Relaxed point defects in Y4InN3 (P63/mmc)

Each is one defect in a periodic cell, named by the atoms that it adds and removes. Nearby atoms may have rearranged, and its site needn't be the most stable one. Unless it was free, the lattice is the bulk crystal's, which may come from another functional.

One N vacancy (In14N41Y56), relaxed in r2SCAN:
111
Lattice="-8.7343 -3.0256 0 6.9874 -6.0513 0 0 0 27.0361" pbc="T T T"
N -3.492 -6.061 0
N -0.007 -6.058 0
N 3.503 -6.055 0
N -5.25 -3.022 0
N -1.739 -3.019 0
N 1.745 -3.016 0
Y 1.733 -7.062 1.374
Y -1.748 -6.974 1.423
Y -6.912 -4.077 1.423
Y -3.494 -4.034 1.373
Y 0.005 -4.021 1.374
Y 3.503 -4.045 1.374
Y -1.821 -1.052 1.423
N -0.004 -8.069 2.881
N -1.747 -5.06 2.872
N -5.255 -5.034 2.872
N 1.747 -5.043 2.892
N 5.243 -5.046 2.881
N -3.478 -2.009 2.872
N 0.002 -2.013 2.881
Y 0.01 -6.052 4.146
Y -3.506 -6.047 4.144
Y 3.489 -6.042 4.146
Y -5.231 -3.016 4.144
Y -1.744 -3.039 4.144
Y 1.741 -3.034 4.146
Y 0 0 4.116
In -1.756 -7.05 6.758
In 1.749 -7.067 6.765
In -6.975 -4.031 6.758
In -3.494 -4.034 6.764
In -0.007 -4.033 6.765
In 3.499 -4.028 6.765
In -1.751 -1.021 6.758
Y -3.494 -6.051 9.392
Y 0 -6.052 9.39
Y 3.494 -6.051 9.39
Y -5.24 -3.026 9.392
Y -1.747 -3.026 9.392
Y 1.746 -3.025 9.39
Y 0 0 9.388
N 0 -8.068 10.635
N -5.241 -5.043 10.636
N -1.746 -5.043 10.636
N 1.747 -5.043 10.634
N 5.241 -5.043 10.635
N -3.494 -2.017 10.636
N 0 -2.017 10.635
Y -1.747 -7.06 12.147
Y 1.747 -7.06 12.146
Y -6.988 -4.034 12.147
Y -3.494 -4.034 12.147
Y 0 -4.034 12.146
Y 3.494 -4.034 12.146
Y -1.747 -1.008 12.147
N -3.494 -6.051 13.518
N 0 -6.051 13.518
N 3.494 -6.051 13.518
N -5.241 -3.026 13.518
N -1.747 -3.026 13.518
N 1.747 -3.026 13.518
N 0 0 13.518
Y 0 -8.069 14.89
Y -5.24 -5.043 14.89
Y -1.747 -5.043 14.89
Y 1.747 -5.043 14.889
Y 5.241 -5.043 14.89
Y -3.494 -2.017 14.89
Y 0 -2.017 14.89
N -1.747 -7.06 16.401
N 1.747 -7.06 16.4
N -6.988 -4.034 16.401
N -3.494 -4.034 16.402
N 0 -4.034 16.4
N 3.494 -4.034 16.4
N -1.746 -1.009 16.401
Y -3.493 -6.052 17.646
Y 0 -6.051 17.644
Y 3.494 -6.051 17.644
Y -5.241 -3.026 17.646
Y -1.747 -3.025 17.646
Y 1.747 -3.026 17.644
Y 0 0 17.648
In 0.004 -8.056 20.278
In -5.245 -5.048 20.271
In -1.739 -5.044 20.271
In 1.747 -5.043 20.272
In 5.228 -5.046 20.278
In -3.496 -2.01 20.271
In 0.009 -2.027 20.278
Y 3.484 -6.06 22.892
Y -3.488 -6.043 22.89
Y -0.003 -6.038 22.892
Y -5.236 -3.035 22.89
Y -1.757 -3.025 22.89
Y 1.76 -3.029 22.892
Y 0 0 22.92
N -3.494 -4.034 24.144
N -1.749 -7.063 24.155
N 1.731 -7.068 24.164
N -6.99 -4.031 24.155
N 0.001 -4.017 24.164
N 3.509 -4.043 24.164
N -1.743 -1.008 24.155
Y 0.074 -8.024 25.614
Y 5.165 -5 25.614
Y 0.001 -2.103 25.614
Y -1.752 -5.056 25.662
Y -5.249 -5.032 25.662
Y 1.747 -5.043 25.663
Y -3.48 -2.015 25.662
